Relaxed structures: Fm-3m ThN(111) on Fm-3m TaN(100)

5 cells of ThN(111) on 6 of TaN(100), with [1-21] along [011]; the film is strained by +2.1% and −1.8% in the plane and −0.1% along its normal. The learned potential PET-MAD placed the film on the substrate, for up to three pairs of terminations. DFT then relaxed up to 6 Å on each side of the interface, with the rest of the substrate held and the rest of the film rigid, and the same atoms of each slab alone.

The interface (56 N, 36 Ta and 20 Th atoms), relaxed in r2SCAN+rVV10:
112
Lattice="-6.2063 0 0 -3.1032 -9.3095 0 0 0 38.4" pbc="T T F"
N -6.484 -6.307 7.351
N -3.381 -6.307 7.351
N -6.484 -3.204 7.351
N -3.381 -3.204 7.351
N -3.381 -0.101 7.351
N -0.277 -0.101 7.351
Ta -8.037 -7.862 7.713
Ta -4.934 -7.862 7.713
Ta -4.934 -4.759 7.713
Ta -1.831 -4.759 7.713
Ta -4.934 -1.655 7.713
Ta -1.831 -1.655 7.713
Ta -6.444 -6.285 9.638
Ta -3.341 -6.285 9.638
Ta -6.444 -3.182 9.638
Ta -3.341 -3.182 9.638
Ta -3.341 -0.079 9.638
Ta -0.238 -0.079 9.638
N -7.995 -7.833 9.889
N -4.892 -7.833 9.889
N -4.892 -4.73 9.889
N -1.789 -4.73 9.889
N -4.892 -1.627 9.889
N -1.789 -1.627 9.889
N -6.507 -6.299 11.893
N -3.404 -6.299 11.893
N -6.507 -3.196 11.893
N -3.404 -3.196 11.893
N -3.404 -0.093 11.893
N -0.301 -0.093 11.893
Ta -8.05 -7.848 12.104
Ta -4.947 -7.848 12.104
Ta -4.947 -4.745 12.104
Ta -1.844 -4.745 12.104
Ta -4.947 -1.641 12.104
Ta -1.844 -1.641 12.104
Ta -3.338 -9.241 14.102
Ta -3.134 -6.266 14.092
Ta -6.453 -6.136 14.099
Ta -6.247 -3.151 14.099
Ta -3.336 -3.018 14.087
Ta -3.141 -0.061 14.078
N -7.828 -7.846 14.322
N -4.846 -7.65 14.329
N -4.729 -4.734 14.313
N -1.747 -4.536 14.323
N -4.843 -1.443 14.344
N -1.623 -1.624 14.363
N -3.288 -9.258 16.341
N -3.21 -6.318 16.334
N -6.436 -6.145 16.338
N -3.331 -3.036 16.318
N -3.175 -0.031 16.31
N -6.313 -3.158 16.351
Ta -4.742 -4.709 16.524
Ta -1.847 -4.656 16.534
Ta -7.846 -7.842 16.571
Ta -4.885 -7.699 16.555
Ta -1.694 -1.615 16.587
Ta -4.808 -1.467 16.575
Ta -3.363 -6.204 18.581
Ta -6.202 -6.139 18.574
Ta -3.132 -3.199 18.578
Ta -6.447 -3.009 18.566
Ta -0.299 -0.115 18.568
Ta -3.26 -0.006 18.562
N -7.968 -7.803 18.726
N -1.669 -4.785 18.727
N -4.824 -4.492 18.718
N -4.818 -7.81 18.794
N -4.801 -1.562 18.841
N -1.817 -1.562 18.895
Th -8.014 -9.061 21.326
Th -4.874 -7.478 21.306
Th -7.959 -5.277 21.264
Th -4.871 -3.824 21.258
Th -1.782 -1.708 21.367
N -5.84 -1.753 22.701
N -2.775 -7.27 22.776
N -5.86 -5.515 22.83
N -5.933 -9.227 22.874
N -2.81 -3.581 22.858
Th -3.805 -9.205 24.294
Th -6.913 -7.323 24.263
Th -3.797 -5.484 24.267
Th -6.898 -3.6 24.274
Th -3.833 -1.75 24.259
N -7.948 -9.189 25.835
N -4.841 -7.342 25.823
N -7.942 -5.453 25.825
N -4.838 -3.632 25.828
N -1.746 -1.755 25.827
Th -5.867 -9.198 27.279
Th -2.764 -7.336 27.279
Th -5.867 -5.474 27.279
Th -2.764 -3.612 27.279
Th -5.867 -1.75 27.279
N -3.771 -9.194 28.52
N -6.874 -7.332 28.52
N -3.771 -5.47 28.52
N -6.874 -3.608 28.52
N -3.771 -1.747 28.52
Th -7.985 -9.202 30.395
Th -4.881 -7.34 30.395
Th -7.985 -5.478 30.395
Th -4.881 -3.616 30.395
Th -1.778 -1.754 30.395
N -5.879 -9.2 31.152
N -2.776 -7.338 31.152
N -5.879 -5.477 31.152
N -2.776 -3.615 31.152
N -5.879 -1.753 31.152

The strained slab of Fm-3m ThN(111) alone (20 N and 20 Th atoms), relaxed in r2SCAN+rVV10:
40
Lattice="-6.2063 0 0 -3.1032 -9.3095 0 0 0 23.04" pbc="T T F"
Th -7.876 -9.188 6.619
Th -4.773 -7.326 6.619
Th -7.876 -5.464 6.619
Th -4.773 -3.602 6.619
Th -1.67 -1.74 6.619
N -5.842 -9.184 8.009
N -2.739 -7.322 8.009
N -5.842 -5.46 8.009
N -2.739 -3.598 8.009
N -5.842 -1.736 8.009
Th -3.76 -9.184 9.488
Th -6.863 -7.322 9.488
Th -3.76 -5.46 9.488
Th -6.863 -3.598 9.488
Th -3.76 -1.736 9.488
N -7.891 -9.185 11.029
N -4.788 -7.323 11.029
N -7.891 -5.461 11.029
N -4.788 -3.599 11.029
N -1.684 -1.737 11.029
Th -5.814 -9.185 12.488
Th -2.711 -7.323 12.488
Th -5.814 -5.461 12.488
Th -2.711 -3.599 12.488
Th -5.814 -1.738 12.488
N -3.718 -9.181 13.729
N -6.821 -7.319 13.729
N -3.718 -5.458 13.729
N -6.821 -3.596 13.729
N -3.718 -1.734 13.729
Th -7.932 -9.189 15.604
Th -4.829 -7.327 15.604
Th -7.932 -5.465 15.604
Th -4.829 -3.603 15.604
Th -1.726 -1.741 15.604
N -5.827 -9.187 16.362
N -2.724 -7.326 16.362
N -5.827 -5.464 16.362
N -2.724 -3.602 16.362
N -5.827 -1.74 16.362

The interface (56 N, 36 Ta and 20 Th atoms), relaxed in r2SCAN+rVV10:
112
Lattice="-6.2063 0 0 -3.1032 -9.3095 0 0 0 38.4" pbc="T T F"
N -6.484 -6.307 7.643
N -3.381 -6.307 7.643
N -6.484 -3.204 7.643
N -3.381 -3.204 7.643
N -3.381 -0.101 7.643
N -0.277 -0.101 7.643
Ta -8.037 -7.862 8.004
Ta -4.934 -7.862 8.004
Ta -4.934 -4.759 8.004
Ta -1.831 -4.759 8.004
Ta -4.934 -1.655 8.004
Ta -1.831 -1.655 8.004
Ta -6.444 -6.285 9.929
Ta -3.341 -6.285 9.929
Ta -6.444 -3.182 9.929
Ta -3.341 -3.182 9.929
Ta -3.341 -0.079 9.929
Ta -0.238 -0.079 9.929
N -7.995 -7.833 10.18
N -4.892 -7.833 10.18
N -4.892 -4.73 10.18
N -1.789 -4.73 10.18
N -4.892 -1.627 10.18
N -1.789 -1.627 10.18
N -6.507 -6.299 12.184
N -3.404 -6.299 12.184
N -6.507 -3.196 12.184
N -3.404 -3.196 12.184
N -3.404 -0.093 12.184
N -0.301 -0.093 12.184
Ta -8.05 -7.848 12.395
Ta -4.947 -7.848 12.395
Ta -4.947 -4.745 12.395
Ta -1.844 -4.745 12.395
Ta -4.947 -1.641 12.395
Ta -1.844 -1.641 12.395
Ta -6.221 -6.266 14.347
Ta -6.485 -3.156 14.443
Ta -3.162 -3.159 14.434
Ta -0.028 -0.083 14.408
N -7.951 -7.642 14.494
Ta -3.464 -6.287 14.491
N -1.738 -4.888 14.485
N -1.744 -1.433 14.455
Ta -3.455 -0.049 14.462
N -4.833 -7.995 14.584
N -4.822 -4.565 14.597
N -4.822 -1.754 14.674
N -6.525 -6.294 16.546
Ta -7.91 -7.96 16.619
Ta -1.709 -4.651 16.598
Ta -1.697 -1.701 16.553
N -0.252 -0.041 16.628
N -3.198 -6.299 16.695
N -6.337 -3.237 16.729
N -3.316 -3.206 16.691
N -3.244 -0.157 16.67
Ta -4.922 -7.732 16.777
Ta -4.87 -4.878 16.771
Ta -4.888 -1.652 16.927
N -1.683 -4.712 18.715
N -1.757 -1.641 18.657
N -7.917 -7.854 18.772
Ta -6.232 -6.118 18.814
N -4.688 -7.931 18.934
N -4.647 -4.654 18.921
Ta -6.209 -0.339 18.887
Ta -6.308 -9.184 19.002
Ta -3.301 -6.434 19.006
Ta -6.225 -2.99 19.033
Ta -3.14 -3.25 19.11
N -4.489 -1.611 19.117
N -6.463 -1.554 20.786
N -6.381 -5.253 20.946
N -6.304 -9.001 20.981
N -3.196 -6.79 20.955
N -3.129 -3.316 21.027
Th -4.211 -8.909 21.98
Th -7.336 -7.048 22.011
Th -4.285 -1.478 21.953
Th -4.287 -5.148 22.086
Th -7.315 -3.352 22.157
N -8.397 -8.943 23.492
N -5.256 -7.093 23.489
N -2.187 -1.391 23.488
N -2.171 -5.228 23.553
N -5.227 -3.261 23.571
Th -6.296 -8.912 25.067
Th -3.196 -7.047 25.084
Th -6.3 -5.191 25.118
Th -3.191 -3.323 25.102
Th -6.299 -1.457 25.09
N -4.214 -8.914 26.54
N -7.317 -7.052 26.54
N -4.214 -5.19 26.54
N -1.111 -3.328 26.54
N -4.214 -1.466 26.54
Th -8.342 -8.915 28.028
Th -5.239 -7.053 28.028
Th -2.136 -5.191 28.028
Th -5.239 -3.329 28.028
Th -2.136 -1.467 28.028
N -6.256 -8.913 29.507
N -3.153 -7.051 29.507
N -6.256 -5.189 29.507
N -3.153 -3.327 29.507
N -6.256 -1.465 29.507
Th -4.204 -8.916 30.868
Th -7.307 -7.054 30.868
Th -4.204 -5.192 30.868
Th -7.307 -3.33 30.868
Th -4.204 -1.468 30.868

The strained slab of Fm-3m ThN(111) alone (20 N and 20 Th atoms), relaxed in r2SCAN+rVV10:
40
Lattice="-6.2063 0 0 -3.1032 -9.3095 0 0 0 23.04" pbc="T T F"
N -6.414 -9.072 6.651
N -3.311 -7.21 6.651
N -6.414 -5.348 6.651
N -3.311 -3.486 6.651
N -6.414 -1.624 6.651
Th -4.298 -9.072 7.359
Th -7.402 -7.21 7.359
Th -4.298 -5.348 7.359
Th -1.195 -3.486 7.359
Th -4.298 -1.624 7.359
N -8.534 -9.072 9.261
N -5.431 -7.211 9.261
N -2.327 -5.349 9.261
N -5.431 -3.487 9.261
N -2.327 -1.625 9.261
Th -6.433 -9.072 10.546
Th -3.33 -7.211 10.546
Th -6.433 -5.349 10.546
Th -3.33 -3.487 10.546
Th -6.433 -1.625 10.546
N -4.357 -9.073 12.031
N -7.46 -7.211 12.031
N -4.357 -5.349 12.031
N -1.254 -3.487 12.031
N -4.357 -1.625 12.031
Th -8.485 -9.074 13.52
Th -5.382 -7.212 13.52
Th -2.278 -5.35 13.52
Th -5.382 -3.488 13.52
Th -2.278 -1.626 13.52
N -6.399 -9.072 14.999
N -3.296 -7.21 14.999
N -6.399 -5.348 14.999
N -3.296 -3.487 14.999
N -6.399 -1.625 14.999
Th -4.347 -9.075 16.36
Th -7.45 -7.213 16.36
Th -4.347 -5.351 16.36
Th -1.243 -3.489 16.36
Th -4.347 -1.627 16.36
